Relaxed crystal structures

RuCl2F2 (Cmmm), relaxed in r2SCAN+rVV10:
{"group": "Cmmm", "cell": {"a": 7.301, "b": 6.811, "c": 3.498}, "sites": [["Ru", "2a", 0, 0, 0], ["Cl", "4j", 0, 0.2319, 0.5], ["F", "4g", 0.255, 0, 0]]}

AgRuF7 (Imma), relaxed in r2SCAN+rVV10:
{"group": "Imma", "cell": {"a": 7.586, "b": 11.42, "c": 6.364}, "sites": [["Ag", "4c", 0.25, 0.25, 0.25], ["Ru", "4b", 0, 0, 0.5], ["F", "4e", 0, 0.25, 0.1437], ["F", "8h", 0, 0.5103, 0.7889], ["F", "16j", 0.1746, 0.3829, 0.5109]]}

CrRuF8 (P-1), relaxed in r2SCAN+rVV10:
{"group": "P-1", "cell": {"a": 5.48, "b": 4.822, "c": 5.298, "alpha": 89.98, "beta": 122.05, "gamma": 89.58}, "sites": [["Ru", "1a", 0, 0, 0], ["Cr", "1g", 0, 0.5, 0.5], ["F", "2i", 0.8799, 0.1872, 0.2494], ["F", "2i", 0.124, 0.6713, 0.2616], ["F", "2i", 0.3581, 0.1489, 0.2315], ["F", "2i", 0.3391, 0.3487, 0.7218]]}

TiRuF6 (R-3), relaxed in r2SCAN+rVV10:
{"group": "R-3", "cell": {"a": 4.98, "c": 13.764}, "sites": [["Ru", "3a", 0, 0, 0], ["Ti", "3b", 0, 0, 0.5], ["F", "18f", 0.3136, 0.3482, 0.0872]]}

FeRuF6 (P21/c), relaxed in r2SCAN+rVV10:
{"group": "P2_1/c", "cell": {"a": 7.285, "b": 4.895, "c": 5.354, "beta": 96.49}, "sites": [["Fe", "2a", 0, 0, 0], ["Ru", "2b", 0.5, 0, 0], ["F", "4e", 0.0686, 0.1889, 0.3127], ["F", "4e", 0.2486, 0.8531, 0.0081], ["F", "4e", 0.4194, 0.3342, 0.1589]]}

RuCl2F (Immm), relaxed in r2SCAN+rVV10:
{"group": "Immm", "cell": {"a": 3.954, "b": 3.499, "c": 10.949}, "sites": [["Ru", "2a", 0, 0, 0], ["F", "2b", 0.5, 0, 0], ["Cl", "4j", 0, 0.5, 0.1438]]}

FeRuF6 (P321), relaxed in r2SCAN+rVV10:
{"group": "P321", "cell": {"a": 4.882, "c": 9.185}, "sites": [["Ru", "2c", 0, 0, 0.1293], ["Fe", "2d", "1/3", "2/3", 0.3782], ["F", "3e", 0.3309, 0, 0], ["F", "6g", 0.3212, 0.3355, 0.2552], ["F", "3f", 0.3588, 0, 0.5]]}

FeRuF6 (P-1), relaxed in r2SCAN+rVV10:
{"group": "P-1", "cell": {"a": 8.121, "b": 5.019, "c": 5.277, "alpha": 90.32, "beta": 106.31, "gamma": 93.83}, "sites": [["Fe", "1a", 0, 0, 0], ["Fe", "1g", 0, 0.5, 0.5], ["Ru", "2i", 0.4163, 0.2739, 0.4594], ["F", "2i", 0.9458, 0.1757, 0.2866], ["F", "2i", 0.0342, 0.6847, 0.201], ["F", "2i", 0.2435, 0.1067, 0.1523], ["F", "2i", 0.2399, 0.4316, 0.6026], ["F", "2i", 0.5938, 0.4161, 0.7815], ["F", "2i", 0.5918, 0.0592, 0.3472]]}

Fe3Ru2F15 (P-1), relaxed in r2SCAN+rVV10:
{"group": "P-1", "cell": {"a": 4.887, "b": 4.916, "c": 11.443, "alpha": 94.15, "beta": 94.18, "gamma": 119.64}, "sites": [["Fe", "1a", 0, 0, 0], ["Fe", "2i", 0.3992, 0.7292, 0.1978], ["Ru", "2i", 0.7996, 0.4641, 0.4009], ["F", "2i", 0.3361, 0.3638, 0.0996], ["F", "2i", 0.7005, 0.0013, 0.1], ["F", "2i", 0.0644, 0.7314, 0.0992], ["F", "2i", 0.7492, 0.7458, 0.2987], ["F", "2i", 0.4532, 0.0952, 0.2992], ["F", "2i", 0.1045, 0.4541, 0.2989], ["F", "2i", 0.1596, 0.8382, 0.5011], ["F", "1h", 0.5, 0.5, 0.5]]}

RuI2F2 (Cmmm), relaxed in r2SCAN:
{"group": "Cmmm", "cell": {"a": 8.123, "b": 7.779, "c": 3.954}, "sites": [["Ru", "2a", 0, 0, 0], ["I", "4j", 0, 0.2364, 0.5], ["F", "4g", 0.2319, 0, 0]]}

Ru2Cl3F5 (C2), relaxed in r2SCAN+rVV10:
{"group": "C2", "cell": {"a": 8.136, "b": 10.596, "c": 5.913, "beta": 130.92}, "sites": [["Ru", "4c", 0.8864, 0, 0.6845], ["Cl", "2a", 0, 0.176, 0], ["Cl", "4c", 0.2279, 0.9087, 0.0855], ["F", "2b", 0, 0.0793, 0.5], ["F", "4c", 0.8045, 0.8604, 0.4402], ["F", "4c", 0.6227, 0.0786, 0.3881]]}

RuClF4 (C2/m), relaxed in r2SCAN+rVV10:
{"group": "C2/m", "cell": {"a": 4.983, "b": 15.211, "c": 4.94, "beta": 97.35}, "sites": [["Ru", "4g", 0, 0.118, 0], ["Cl", "4i", 0.2289, 0, 0.2502], ["F", "8j", 0.1977, 0.1969, 0.2218], ["F", "8j", 0.7385, 0.1148, 0.2343]]}
